Relaxed structures from a DFT study of Sb on P's site at the intrinsic stacking fault on (111) in InP (F-43m)

They can include metastable forms, forms that only their symmetry keeps from distorting, and reference structures, such as a clean host or a free molecule. Many lattices were held, and may come from another functional. Learned potentials proposed many of the starting structures, and made any amorphous part.

A periodic cell with the fault and a point defect at one site (96 In, 95 P and 1 Sb atoms), relaxed in r2SCAN:
192
Lattice="12.6145 -7.283 0 0 14.566 0 0 0 27.4822" pbc="T T T"
P 6.298 -3.637 2.557
P 10.511 -3.642 2.559
P 0 -0.001 2.561
P 4.206 0.001 2.559
P 8.41 -0.001 2.568
P 2.104 3.641 2.559
P 6.316 3.646 2.557
P 10.513 3.64 2.559
P 0 7.272 2.556
P 4.205 7.283 2.568
P 8.409 7.283 2.559
P 2.102 10.923 2.559
In 8.401 -4.851 3.402
In 2.104 -1.215 3.413
In 6.306 -1.212 3.422
In 10.512 -1.217 3.422
In 0 2.429 3.413
In 4.214 2.432 3.402
In 8.413 2.428 3.422
In 2.103 6.066 3.422
In 6.309 6.071 3.422
In 10.511 6.068 3.413
In 0 9.7 3.402
In 4.202 9.711 3.422
P 8.391 -4.845 5.972
P 2.103 -1.215 5.986
P 6.303 -1.211 5.997
P 10.512 -1.22 5.997
P 0 2.428 5.986
P 4.223 2.438 5.972
P 8.414 2.429 5.997
P 2.103 6.064 5.997
P 6.311 6.072 5.997
P 10.511 6.068 5.986
P 0 9.689 5.972
P 4.2 9.713 5.997
In 10.492 -6.058 6.811
In 2.123 1.225 6.811
In 0 12.114 6.811
In 4.201 -2.426 6.856
In 8.405 -2.427 6.852
In 6.311 1.217 6.852
In 10.513 1.208 6.852
In 0 4.851 6.856
In 4.21 4.856 6.852
In 8.413 4.857 6.856
In 2.101 8.492 6.852
In 6.303 8.5 6.852
P 10.483 -6.053 9.375
P 4.199 -2.425 9.433
P 8.404 -2.429 9.426
P 2.132 1.231 9.375
P 6.31 1.219 9.426
P 10.516 1.209 9.426
P 0 4.849 9.433
P 4.21 4.854 9.426
P 8.415 4.858 9.433
P 2.099 8.492 9.426
P 6.305 8.502 9.426
P 0 12.104 9.375
In 0.001 0 10.096
In 6.302 -3.638 10.296
In 10.507 -3.644 10.289
In 4.207 0.005 10.289
In 8.41 0 10.282
In 2.108 3.64 10.29
In 6.313 3.644 10.297
In 10.516 3.638 10.289
In 0 7.276 10.297
In 4.205 7.283 10.282
In 8.408 7.288 10.289
In 2.098 10.921 10.289
P 6.295 -3.635 12.878
P 10.482 -3.597 12.873
P 4.259 0.003 12.873
P 8.409 -0.001 12.862
P 6.319 3.648 12.879
P 10.488 3.593 12.873
P 2.132 3.686 12.873
P 0 7.269 12.879
P 4.204 7.283 12.862
P 8.356 7.286 12.873
P 2.126 10.877 12.873
Sb 0 14.565 12.864
In 4.194 -2.422 13.745
In 8.383 -2.406 13.74
In 6.34 1.224 13.74
In 10.504 1.18 13.74
In 0 4.844 13.745
In 4.23 4.877 13.74
In 8.42 4.861 13.745
In 2.109 8.463 13.74
In 6.274 8.507 13.74
In 10.363 -5.984 13.797
In 2.25 1.298 13.797
In -0.001 11.966 13.799
P 4.2 -2.425 16.326
P 8.404 -2.424 16.322
P 6.314 1.217 16.322
P 10.512 1.207 16.322
P 0.001 4.849 16.327
P 4.212 4.859 16.322
P 8.416 4.858 16.327
P 2.103 8.49 16.322
P 6.301 8.5 16.322
P 10.485 -6.053 16.363
P 2.13 1.23 16.363
P 0.001 12.107 16.364
In 0.001 0.001 17.144
In 6.304 -3.639 17.179
In 10.505 -3.625 17.2
In 4.223 -0.001 17.199
In 8.41 0 17.183
In 6.312 3.644 17.179
In 10.503 3.627 17.2
In 2.111 3.657 17.199
In 0.001 7.278 17.179
In 4.205 7.283 17.183
In 8.393 7.282 17.199
In 2.114 10.91 17.199
P 0.001 0 19.729
P 6.309 -3.642 19.754
P 10.512 -3.635 19.769
P 4.212 -0.003 19.769
P 8.41 0 19.757
P 2.104 3.648 19.769
P 6.308 3.641 19.754
P 10.507 3.637 19.769
P 0.001 7.283 19.754
P 4.206 7.283 19.757
P 8.404 7.28 19.769
P 2.109 10.92 19.769
In 8.409 -4.855 20.614
In 2.099 -1.211 20.605
In 6.314 -1.218 20.619
In 10.514 -1.207 20.619
In 0.001 2.422 20.605
In 4.207 2.428 20.614
In 8.405 2.425 20.619
In 2.103 6.075 20.618
In 6.303 6.065 20.619
In 10.518 6.072 20.605
In 0.001 9.709 20.614
In 4.212 9.708 20.619
P 8.41 -4.855 23.188
P 2.101 -1.213 23.18
P 6.31 -1.215 23.19
P 10.513 -1.212 23.19
P 0.001 2.425 23.18
P 4.206 2.428 23.188
P 8.409 2.426 23.19
P 2.103 6.071 23.19
P 6.306 6.068 23.19
P 10.515 6.07 23.18
P 0.001 9.71 23.188
P 4.208 9.709 23.19
In 10.514 -6.07 24.04
In 4.203 -2.426 24.037
In 8.412 -2.428 24.045
In 2.103 1.213 24.04
In 6.307 1.212 24.045
In 10.513 1.215 24.045
In 0.001 4.852 24.037
In 4.204 4.855 24.045
In 8.413 4.857 24.037
In 2.104 8.498 24.045
In 6.309 8.495 24.045
In 0.001 12.138 24.04
P 10.513 -6.07 26.613
P 4.203 -2.426 26.61
P 8.41 -2.427 26.618
P 2.103 1.213 26.614
P 6.309 1.213 26.618
P 10.512 1.212 26.618
P 0.001 4.851 26.61
P 4.206 4.856 26.618
P 8.413 4.856 26.61
P 2.104 8.496 26.618
P 6.307 8.496 26.618
P 0.001 12.138 26.613
In 6.304 -3.639 27.466
In 10.513 -3.642 27.469
In 0.001 0 27.469
In 4.205 -0.001 27.469
In 8.41 0 27.475
In 2.103 3.641 27.469
In 6.312 3.643 27.466
In 10.513 3.641 27.468
In 0.001 7.278 27.466
In 4.206 7.283 27.475
In 8.411 7.282 27.469
In 2.103 10.924 27.468

A periodic cell with the fault and a point defect at one site (96 In, 95 P and 1 Sb atoms), relaxed in r2SCAN:
192
Lattice="12.6145 -7.283 0 0 14.566 0 0 0 27.4822" pbc="T T T"
In 10.516 -3.644 -0.001
In 6.304 3.639 0
In 2.103 10.928 -0.001
P 6.305 -3.641 2.563
P 10.513 -3.642 2.571
P 0 0 2.565
P 4.205 0 2.565
P 8.409 0.001 2.563
P 2.103 3.641 2.565
P 6.307 3.641 2.571
P 10.514 3.641 2.564
P -0.001 7.281 2.563
P 4.205 7.281 2.563
P 8.411 7.284 2.563
P 2.102 10.925 2.571
In 8.407 -4.854 3.419
In 2.103 -1.212 3.422
In 6.308 -1.214 3.42
In 10.51 -1.212 3.419
In 0.002 2.427 3.422
In 4.204 2.427 3.423
In 8.412 2.428 3.419
In 2.103 6.069 3.42
In 6.309 6.071 3.419
In 10.512 6.069 3.42
In 0 9.708 3.419
In 4.205 9.708 3.419
P 8.404 -4.852 5.992
P 2.101 -1.213 5.995
P 6.306 -1.213 5.995
P 10.506 -1.211 5.992
P 0 2.427 5.995
P 4.204 2.427 5.995
P 8.414 2.431 5.992
P 2.102 6.069 5.994
P 6.312 6.072 5.992
P 10.512 6.069 5.994
P -0.001 9.704 5.992
P 4.204 9.705 5.992
In 10.506 -6.065 6.842
In 12.609 -2.425 6.842
In 6.312 1.218 6.842
In 4.21 4.858 6.842
In 0 12.132 6.842
In 4.204 12.133 6.842
In 8.408 -2.427 6.854
In 2.102 1.214 6.855
In 10.512 1.213 6.854
In 8.41 4.856 6.853
In 2.102 8.495 6.854
In 6.306 8.497 6.854
P 10.499 -6.063 9.413
P 8.41 -2.427 9.428
P 12.603 -2.42 9.413
P 2.102 1.214 9.427
P 6.319 1.22 9.413
P 10.512 1.214 9.428
P 12.613 4.842 9.413
P 4.215 4.863 9.413
P 8.407 4.855 9.428
P 2.102 8.498 9.428
P 6.306 8.498 9.428
P 4.205 12.126 9.413
In 4.223 -0.01 10.248
In 2.102 3.663 10.248
In 12.595 7.273 10.248
In 6.309 -3.641 10.289
In 10.513 -3.641 10.291
In 8.411 -0.001 10.289
In 6.305 3.641 10.292
In 10.509 3.641 10.288
In 0 7.286 10.289
In 4.204 7.286 10.289
In 8.407 7.282 10.288
In 2.102 10.926 10.291
P 4.234 -0.016 12.82
P 2.102 3.676 12.819
P 12.587 7.269 12.819
P 6.312 -3.64 12.869
P 10.517 -3.644 12.874
P 8.413 -0.002 12.869
P 6.301 3.639 12.875
P 10.508 3.643 12.868
P 0.003 7.287 12.869
P 4.204 7.288 12.869
P 8.408 7.28 12.868
P 2.102 10.931 12.874
In 2.105 1.216 13.546
In 4.21 -2.425 13.73
In 8.414 -2.429 13.733
In 6.309 1.208 13.731
In 10.513 1.215 13.727
In 0.004 4.859 13.732
In 4.199 4.86 13.731
In 8.405 4.853 13.733
In 12.609 4.86 13.729
In 2.103 8.502 13.733
In 6.308 8.498 13.727
In 10.512 8.491 13.729
P 8.422 -2.434 16.314
P 12.593 -2.38 16.315
Sb 2.1 1.214 16.315
P 6.36 1.209 16.315
P 10.512 1.214 16.307
P 8.399 4.849 16.314
P 12.584 4.812 16.313
P 4.227 4.904 16.315
P 2.103 8.511 16.315
P 6.307 8.497 16.307
P 10.459 8.492 16.313
P 4.236 12.095 16.314
In 10.522 -3.647 17.175
In 4.352 -0.085 17.24
In 8.442 -0.013 17.178
In 12.611 0.035 17.178
In 6.299 3.636 17.176
In 10.485 3.621 17.177
In 2.104 3.813 17.242
In 12.464 7.196 17.24
In 4.209 7.318 17.178
In 8.378 7.27 17.177
In 2.103 10.936 17.175
In 6.336 10.904 17.178
P 10.513 -3.642 19.75
P 2.103 10.925 19.749
P 6.317 -3.644 19.754
P 4.235 -0.017 19.801
P 8.417 -0.007 19.754
P 6.308 3.641 19.75
P 10.505 3.639 19.754
P 2.103 3.675 19.802
P 0.003 7.291 19.754
P 4.203 7.291 19.754
P 8.405 7.276 19.754
P 12.586 7.265 19.8
In 12.612 -4.854 20.61
In 6.333 -1.228 20.646
In 10.52 -1.214 20.611
In 4.21 2.429 20.611
In 8.408 2.421 20.611
In 12.612 2.434 20.611
In 2.103 6.097 20.647
In 6.301 6.069 20.611
In 10.489 6.055 20.647
In 4.21 9.717 20.61
In 8.414 9.704 20.611
In 2.104 13.347 20.61
P 8.413 -4.858 23.186
P 2.103 -1.215 23.187
P 6.319 -1.222 23.213
P 10.516 -1.215 23.186
P 0 2.427 23.186
P 4.207 2.427 23.187
P 8.408 2.424 23.186
P 2.102 6.082 23.214
P 6.304 6.067 23.186
P 10.501 6.062 23.214
P 0 9.714 23.186
P 4.207 9.714 23.185
In 10.513 -6.069 24.047
In 4.204 -2.427 24.047
In 2.104 1.214 24.042
In 6.307 1.213 24.047
In 10.513 1.213 24.041
In 0.001 4.853 24.047
In 4.205 4.854 24.047
In 6.308 8.496 24.041
In 0.001 12.138 24.047
In 8.423 -2.435 24.054
In 8.398 4.848 24.055
In 2.104 8.51 24.055
P 10.513 -6.069 26.621
P 4.204 -2.428 26.62
P 8.415 -2.431 26.626
P 2.103 1.213 26.616
P 6.307 1.214 26.621
P 10.513 1.213 26.615
P 0 4.854 26.62
P 4.206 4.854 26.621
P 8.405 4.852 26.626
P 2.103 8.502 26.626
P 6.308 8.496 26.615
P 0.001 12.138 26.62
In 6.308 -3.642 27.472
In 0.001 0 27.474
In 4.205 0 27.474
In 8.411 0 27.472
In 2.103 3.64 27.474
In 10.513 3.64 27.472
In 0 7.283 27.472
In 4.206 7.283 27.472
In 8.41 7.283 27.472

A periodic cell with the fault and a point defect at one site (96 In, 95 P and 1 Sb atoms), relaxed in r2SCAN:
192
Lattice="12.6145 -7.283 0 0 14.566 0 0 0 27.4822" pbc="T T T"
P 10.494 -3.631 2.538
P 6.325 3.652 2.538
P 2.102 10.904 2.538
P 6.303 -3.64 2.563
P -0.001 0 2.554
P 4.206 0 2.555
P 8.407 0.003 2.563
P 2.102 3.643 2.555
P 10.515 3.643 2.563
P -0.001 7.28 2.563
P 4.205 7.28 2.563
P 8.412 7.286 2.563
In 8.407 -4.852 3.418
In 12.594 -4.843 3.381
In 6.305 -1.213 3.42
In 10.509 -1.213 3.418
In 4.226 2.44 3.381
In 8.412 2.431 3.418
In 2.102 6.067 3.42
In 6.31 6.07 3.418
In 10.514 6.071 3.42
In 0.001 9.707 3.418
In 4.203 9.708 3.418
In 2.103 13.329 3.381
P 12.584 -4.837 5.947
P 4.236 2.446 5.947
P 2.103 13.317 5.947
P 8.411 -4.854 5.994
P 6.31 -1.216 5.997
P 10.511 -1.215 5.993
P 8.409 2.429 5.993
P 2.102 6.073 5.997
P 6.308 6.068 5.993
P 10.508 6.067 5.997
P 0.001 9.711 5.994
P 4.203 9.711 5.993
In 2.103 1.214 6.66
In 10.512 1.214 6.844
In 6.307 8.497 6.844
In 4.209 -2.427 6.853
In 8.413 -2.429 6.86
In 6.309 1.21 6.853
In 0.003 4.859 6.853
In 4.202 4.859 6.853
In 8.406 4.854 6.86
In 12.611 4.857 6.853
In 2.102 8.501 6.86
In 10.512 8.493 6.853
P 8.42 -2.433 9.436
P 12.588 -2.381 9.431
Sb 2.102 1.214 9.421
P 6.361 1.214 9.43
P 10.512 1.214 9.418
P 12.589 4.809 9.431
P 4.232 4.902 9.43
P 8.401 4.85 9.436
P 2.102 8.508 9.436
P 6.307 8.497 9.418
P 10.459 8.497 9.43
P 4.232 12.092 9.431
In 10.519 -3.645 10.307
In 8.442 -0.009 10.298
In 12.607 0.033 10.298
In 6.301 3.638 10.306
In 10.489 3.618 10.297
In 4.213 7.316 10.298
In 8.378 7.275 10.297
In 2.103 10.932 10.307
In 6.332 10.902 10.299
In 4.354 -0.085 10.352
In 2.103 3.814 10.353
In 12.465 7.197 10.353
P 6.313 -3.645 12.881
P 10.517 -3.644 12.887
P 4.233 -0.016 12.919
P 8.416 -0.003 12.88
P 6.303 3.639 12.887
P 10.507 3.638 12.88
P 2.103 3.674 12.919
P 0 7.289 12.88
P 4.206 7.289 12.88
P 8.405 7.28 12.88
P 12.587 7.267 12.919
P 2.103 10.93 12.887
In 8.413 -2.429 13.743
In 2.103 1.214 13.703
In 10.512 1.214 13.745
In 8.407 4.854 13.742
In 2.103 8.5 13.742
In 6.308 8.496 13.745
In 12.605 -2.414 13.762
In 6.324 1.216 13.762
In 12.608 4.84 13.763
In 4.215 4.869 13.762
In 10.495 8.498 13.763
In 4.212 12.123 13.763
P 10.507 -6.066 16.338
P 8.409 -2.427 16.324
P 12.609 -2.425 16.338
P 2.103 1.214 16.294
P 6.313 1.217 16.338
P 10.513 1.214 16.324
P 4.211 4.859 16.338
P 8.412 4.856 16.323
P 2.103 8.495 16.323
P 6.308 8.497 16.324
P 0 12.131 16.338
P 4.205 12.132 16.338
In 6.311 -3.644 17.184
In 10.507 -3.638 17.189
In 0.005 0.003 17.168
In 4.201 0.003 17.168
In 8.414 -0.001 17.184
In 2.103 3.636 17.168
In 6.314 3.645 17.188
In 10.509 3.639 17.184
In 0 7.287 17.184
In 4.206 7.287 17.184
In 8.407 7.281 17.184
In 2.103 10.918 17.189
P 0.003 0.001 19.744
P 4.202 0.001 19.744
P 2.103 3.638 19.744
P 6.308 -3.642 19.756
P 10.511 -3.641 19.761
P 8.411 0 19.756
P 6.309 3.642 19.76
P 10.511 3.64 19.756
P 0 7.284 19.756
P 4.205 7.284 19.756
P 8.408 7.283 19.756
P 2.103 10.923 19.76
In 8.409 -4.856 20.613
In 2.102 -1.212 20.606
In 6.304 -1.212 20.602
In 10.513 -1.213 20.613
In 0.002 2.426 20.606
In 4.204 2.427 20.606
In 8.41 2.427 20.613
In 2.103 6.065 20.602
In 6.307 6.07 20.613
In 10.516 6.071 20.602
In -0.001 9.71 20.613
In 4.206 9.711 20.613
P 8.408 -4.855 23.185
P 2.102 -1.213 23.18
P 6.304 -1.212 23.176
P 10.512 -1.213 23.186
P 0.001 2.427 23.18
P 4.205 2.428 23.18
P 8.411 2.428 23.186
P 2.102 6.066 23.175
P 6.308 6.07 23.186
P 10.515 6.071 23.176
P 0 9.709 23.185
P 4.206 9.71 23.186
In 10.513 -6.069 24.035
In 4.205 -2.427 24.036
In 8.405 -2.424 24.033
In 2.103 1.214 24.038
In 6.307 1.213 24.035
In 10.512 1.214 24.043
In 0.001 4.855 24.036
In 4.204 4.855 24.035
In 8.415 4.858 24.033
In 2.103 8.491 24.033
In 6.308 8.497 24.043
In 0 12.139 24.035
P 10.511 -6.068 26.608
P 4.204 -2.428 26.608
P 8.401 -2.422 26.606
P 2.103 1.214 26.612
P 6.308 1.215 26.608
P 10.512 1.214 26.617
P -0.001 4.856 26.608
P 4.205 4.856 26.608
P 8.418 4.861 26.606
P 2.103 8.487 26.606
P 6.307 8.497 26.617
P 0 12.138 26.608
In 6.305 -3.641 27.47
In 10.504 -3.637 27.451
In -0.001 -0.001 27.463
In 4.206 -0.001 27.464
In 8.408 0.002 27.47
In 2.102 3.643 27.464
In 6.315 3.646 27.45
In 10.514 3.642 27.47
In 0 7.281 27.47
In 4.206 7.281 27.47
In 8.412 7.285 27.47
In 2.102 10.915 27.451

A periodic cell with the fault and a point defect at one site (96 In, 95 P and 1 Sb atoms), relaxed in r2SCAN:
192
Lattice="12.6145 -7.283 0 0 14.566 0 0 0 27.4822" pbc="T T T"
Sb 12.612 -7.281 2.564
P 6.317 -3.647 2.565
P 10.487 -3.595 2.564
P 4.258 -0.001 2.564
P 8.409 0.001 2.555
P 6.297 3.637 2.565
P 10.484 3.597 2.564
P 2.127 3.688 2.564
P 0 7.294 2.565
P 4.204 7.284 2.555
P 8.357 7.282 2.564
P 2.13 10.88 2.564
In 8.416 -4.859 3.43
In 6.338 -1.225 3.428
In 10.506 -1.181 3.427
In 4.199 2.425 3.43
In 8.384 2.407 3.428
In 2.108 6.103 3.428
In 6.275 6.059 3.428
In 0 9.718 3.43
In 4.231 9.691 3.428
In 2.25 -1.298 3.486
In 0 2.601 3.488
In 10.362 5.983 3.488
P 8.409 -4.854 6.004
P 2.132 -1.231 6.049
P 6.313 -1.219 6.005
P 10.515 -1.206 6.005
P 4.206 2.428 6.004
P 8.402 2.426 6.005
P 0.001 2.462 6.049
P 2.101 6.077 6.005
P 6.302 6.064 6.005
P 10.484 6.052 6.05
P 0.001 9.711 6.004
P 4.213 9.709 6.005
In 10.51 -6.067 6.86
In 4.229 -2.441 6.897
In 8.417 -2.425 6.863
In 2.106 1.215 6.861
In 6.306 1.208 6.863
In 10.508 1.219 6.863
In 8.387 4.842 6.897
In 0.001 4.883 6.897
In 4.199 4.857 6.863
In 2.108 8.502 6.863
In 6.31 8.491 6.863
In 0.001 12.135 6.861
P 10.512 -6.068 9.436
P 8.414 -2.427 9.437
P 2.103 1.214 9.437
P 6.306 1.212 9.438
P 10.511 1.217 9.437
P 4.202 4.855 9.437
P 2.104 8.5 9.438
P 6.31 8.495 9.437
P 0.001 12.138 9.437
P 4.217 -2.434 9.463
P 8.398 4.849 9.463
P 0.001 4.87 9.463
In 6.32 -3.648 10.31
In 10.513 -3.642 10.301
In 0.001 0.001 10.297
In 4.205 0.001 10.302
In 8.41 0.001 10.299
In 2.103 3.641 10.301
In 6.296 3.635 10.31
In 10.513 3.643 10.301
In 0.001 7.297 10.31
In 4.206 7.283 10.299
In 8.411 7.284 10.301
In 2.103 10.926 10.302
P 6.312 -3.643 12.887
P 10.512 -3.642 12.88
P 0 0.001 12.877
P 4.205 0.002 12.88
P 8.41 0.001 12.878
P 2.104 3.641 12.88
P 6.303 3.639 12.887
P 10.514 3.642 12.88
P 0 7.289 12.887
P 4.205 7.283 12.878
P 8.41 7.285 12.88
P 2.102 10.925 12.88
In 10.513 -6.069 13.739
In 4.205 -2.427 13.733
In 8.412 -2.426 13.741
In 2.101 1.214 13.739
In 6.308 1.211 13.742
In 10.51 1.216 13.741
In 0 4.856 13.733
In 4.202 4.857 13.741
In 8.41 4.856 13.732
In 2.105 8.499 13.741
In 6.307 8.494 13.741
In 0 12.14 13.738
P 10.512 -6.068 16.317
P 4.203 -2.426 16.312
P 8.41 -2.425 16.319
P 2.102 1.215 16.317
P 6.308 1.214 16.32
P 10.511 1.214 16.319
P 0 4.854 16.311
P 4.205 4.857 16.32
P 8.412 4.857 16.311
P 2.103 8.497 16.32
P 6.306 8.497 16.319
P 0 12.14 16.317
In 6.304 -3.638 17.166
In 10.513 -3.64 17.169
In 0 0.001 17.172
In 4.205 0 17.169
In 8.41 0.001 17.176
In 2.102 3.643 17.169
In 6.311 3.645 17.166
In 10.512 3.643 17.169
In 0 7.28 17.166
In 4.205 7.284 17.176
In 8.41 7.283 17.168
In 2.103 10.926 17.169
P 6.299 -3.636 19.739
P 10.511 -3.64 19.741
P 0 0.001 19.745
P 4.205 0.002 19.741
P 8.409 0.001 19.749
P 2.103 3.643 19.741
P 6.315 3.647 19.739
P 10.512 3.642 19.741
P 0 7.275 19.739
P 4.205 7.284 19.749
P 8.408 7.285 19.741
P 2.102 10.925 19.742
In 8.402 -4.85 20.584
In 2.104 -1.213 20.596
In 6.306 -1.211 20.603
In 10.511 -1.214 20.603
In 0 2.431 20.596
In 4.212 2.434 20.585
In 8.411 2.429 20.603
In 2.103 6.069 20.603
In 6.308 6.072 20.603
In 10.51 6.07 20.596
In 0 9.703 20.585
In 4.203 9.712 20.603
P 8.392 -4.844 23.154
P 2.102 -1.212 23.169
P 6.304 -1.21 23.178
P 10.51 -1.215 23.178
P -0.001 2.43 23.169
P 4.222 2.439 23.155
P 8.412 2.43 23.178
P 2.103 6.068 23.177
P 6.309 6.073 23.178
P 10.511 6.07 23.169
P -0.001 9.692 23.155
P 4.201 9.713 23.178
In 10.492 -6.056 23.997
In 4.202 -2.425 24.034
In 8.406 -2.425 24.034
In 2.122 1.227 23.997
In 6.309 1.217 24.033
In 10.512 1.213 24.034
In 0 4.854 24.033
In 4.207 4.858 24.034
In 8.412 4.858 24.033
In 2.102 8.495 24.033
In 6.305 8.5 24.034
In -0.001 12.117 23.996
P 10.482 -6.051 26.563
P 4.207 -2.428 26.61
P 8.409 -2.428 26.609
P 2.132 1.232 26.563
P 6.306 1.215 26.609
P 10.512 1.215 26.609
P -0.001 4.86 26.61
P 4.204 4.855 26.609
P 8.406 4.855 26.61
P 2.102 8.498 26.608
P 6.308 8.498 26.609
P 0 12.104 26.563
In 0 0 27.282
In 6.309 -3.642 27.471
In 10.515 -3.638 27.468
In 4.206 -0.003 27.468
In 8.41 0.001 27.462
In 2.098 3.645 27.468
In 6.304 3.641 27.472
In 10.507 3.644 27.468
In 0 7.288 27.472
In 4.205 7.283 27.462
In 8.409 7.28 27.468
In 2.107 10.926 27.468

A periodic cell with the fault and a point defect at one site (96 In, 95 P and 1 Sb atoms), relaxed in r2SCAN:
192
Lattice="12.6145 -7.283 0 0 14.566 0 0 0 27.4822" pbc="T T T"
In 4.353 -0.086 0.055
In 2.103 3.813 0.055
In 12.465 7.196 0.054
P 6.316 -3.643 2.572
P 10.512 -3.641 2.57
P 4.235 -0.017 2.616
P 8.416 -0.006 2.572
P 6.308 3.641 2.57
P 10.505 3.64 2.572
P 2.103 3.675 2.617
P 0.003 7.291 2.572
P 4.203 7.29 2.572
P 8.405 7.277 2.572
P 12.586 7.266 2.616
P 2.103 10.924 2.57
In 12.612 -4.854 3.427
In 10.52 -1.213 3.429
In 4.209 2.429 3.427
In 8.408 2.422 3.429
In 12.611 2.433 3.429
In 6.301 6.07 3.429
In 4.21 9.716 3.429
In 8.413 9.704 3.429
In 2.103 13.349 3.427
In 6.332 -1.227 3.465
In 2.103 6.096 3.465
In 10.489 6.056 3.465
P 8.413 -4.858 6.004
P 2.103 -1.214 6.004
P 6.319 -1.22 6.031
P 10.516 -1.214 6.004
P 0 2.428 6.004
P 4.206 2.428 6.004
P 8.408 2.426 6.004
P 2.103 6.083 6.031
P 6.304 6.069 6.004
P 10.501 6.063 6.031
P -0.001 9.715 6.004
P 4.206 9.714 6.004
In 10.514 -6.069 6.865
In 4.205 -2.426 6.865
In 8.422 -2.434 6.873
In 2.103 1.214 6.859
In 6.307 1.215 6.865
In 10.513 1.214 6.859
In 8.398 4.849 6.873
In 0.001 4.854 6.865
In 4.205 4.854 6.865
In 2.103 8.511 6.873
In 6.308 8.497 6.859
In 0.001 12.14 6.865
P 10.513 -6.068 9.438
P 4.204 -2.427 9.438
P 8.414 -2.43 9.444
P 2.103 1.214 9.433
P 6.307 1.215 9.438
P 10.512 1.214 9.432
P 0 4.855 9.438
P 4.205 4.856 9.438
P 8.405 4.853 9.444
P 2.102 8.503 9.444
P 6.307 8.497 9.432
P 0.001 12.139 9.438
In 6.307 -3.642 10.295
In 10.515 -3.643 10.303
In 0.001 0.001 10.296
In 4.205 0.001 10.295
In 8.411 0.001 10.294
In 2.103 3.641 10.295
In 6.304 3.64 10.303
In 10.513 3.641 10.294
In -0.001 7.284 10.295
In 4.206 7.284 10.294
In 8.409 7.284 10.294
In 2.103 10.929 10.303
P 10.512 -3.641 12.88
P 0 0.001 12.875
P 4.204 0.001 12.874
P 8.411 0.002 12.873
P 12.612 0.001 12.873
P 2.102 3.642 12.874
P 6.307 3.642 12.88
P 10.513 3.64 12.873
P 4.207 7.284 12.873
P 8.408 7.285 12.873
P 2.102 10.925 12.88
P 6.306 10.923 12.873
In 10.511 -6.07 13.733
In 4.206 -2.427 13.733
In 8.406 -2.426 13.729
In 2.102 1.214 13.734
In 6.307 1.213 13.733
In 10.512 1.214 13.736
In 0.001 4.857 13.733
In 4.203 4.857 13.733
In 8.412 4.858 13.729
In 12.613 4.856 13.733
In 2.102 8.494 13.729
In 6.307 8.497 13.736
P 10.511 -6.068 16.311
P 4.205 -2.428 16.311
P 8.402 -2.422 16.307
P 2.102 1.215 16.312
P 6.308 1.215 16.311
P 10.512 1.215 16.316
P -0.001 4.857 16.311
P 4.206 4.857 16.311
P 8.417 4.861 16.307
P 2.102 8.489 16.307
P 6.307 8.498 16.316
P 0 12.138 16.311
In 12.613 -7.283 17.163
In 6.306 -3.64 17.17
In 10.504 -3.636 17.152
In 4.207 0 17.163
In 8.409 0.002 17.17
In 2.102 3.644 17.163
In 6.315 3.647 17.152
In 10.514 3.642 17.17
In -0.001 7.282 17.17
In 4.206 7.282 17.17
In 8.41 7.286 17.17
In 2.102 10.916 17.152
P 6.304 -3.64 19.744
P 10.494 -3.631 19.722
P -0.001 0 19.736
P 4.205 0 19.735
P 8.408 0.003 19.744
P 2.102 3.643 19.735
P 10.515 3.643 19.744
P 6.324 3.652 19.721
P -0.001 7.281 19.744
P 4.206 7.281 19.744
P 8.411 7.286 19.744
P 2.102 10.905 19.721
In 8.407 -4.852 20.601
In 12.595 -4.843 20.564
In 6.305 -1.212 20.599
In 10.509 -1.212 20.6
In 4.224 2.439 20.563
In 8.412 2.43 20.6
In 2.102 6.068 20.599
In 6.31 6.071 20.6
In 10.514 6.071 20.599
In 0 9.708 20.6
In 4.204 9.708 20.6
In 2.103 13.33 20.563
P 12.585 -4.838 23.13
P 4.236 2.446 23.13
P 2.103 13.319 23.129
P 8.41 -4.855 23.176
P 6.31 -1.215 23.176
P 10.512 -1.214 23.176
P 8.409 2.429 23.176
P 2.102 6.073 23.176
P 6.307 6.069 23.176
P 10.509 6.068 23.176
P 0.001 9.711 23.175
P 4.204 9.711 23.175
In 2.104 1.215 23.849
In 4.209 -2.425 24.034
In 8.413 -2.429 24.038
In 6.309 1.209 24.035
In 10.512 1.215 24.029
In 0.004 4.858 24.035
In 4.201 4.859 24.035
In 8.408 4.854 24.038
In 12.611 4.857 24.034
In 2.103 8.5 24.038
In 6.308 8.497 24.029
In 10.512 8.493 24.035
P 8.42 -2.433 26.614
P 12.59 -2.381 26.613
Sb 2.101 1.214 26.613
P 6.36 1.211 26.613
P 10.512 1.214 26.604
P 8.401 4.85 26.614
P 12.588 4.81 26.612
P 4.23 4.901 26.613
P 2.103 8.508 26.614
P 6.307 8.497 26.604
P 10.459 8.495 26.613
P 4.233 12.094 26.613
In 10.52 -3.645 27.479
In 8.442 -0.012 27.477
In 12.61 0.033 27.477
In 6.302 3.637 27.479
In 10.487 3.621 27.477
In 4.211 7.316 27.477
In 8.378 7.271 27.477
In 2.104 10.932 27.479
In 6.334 10.904 27.477
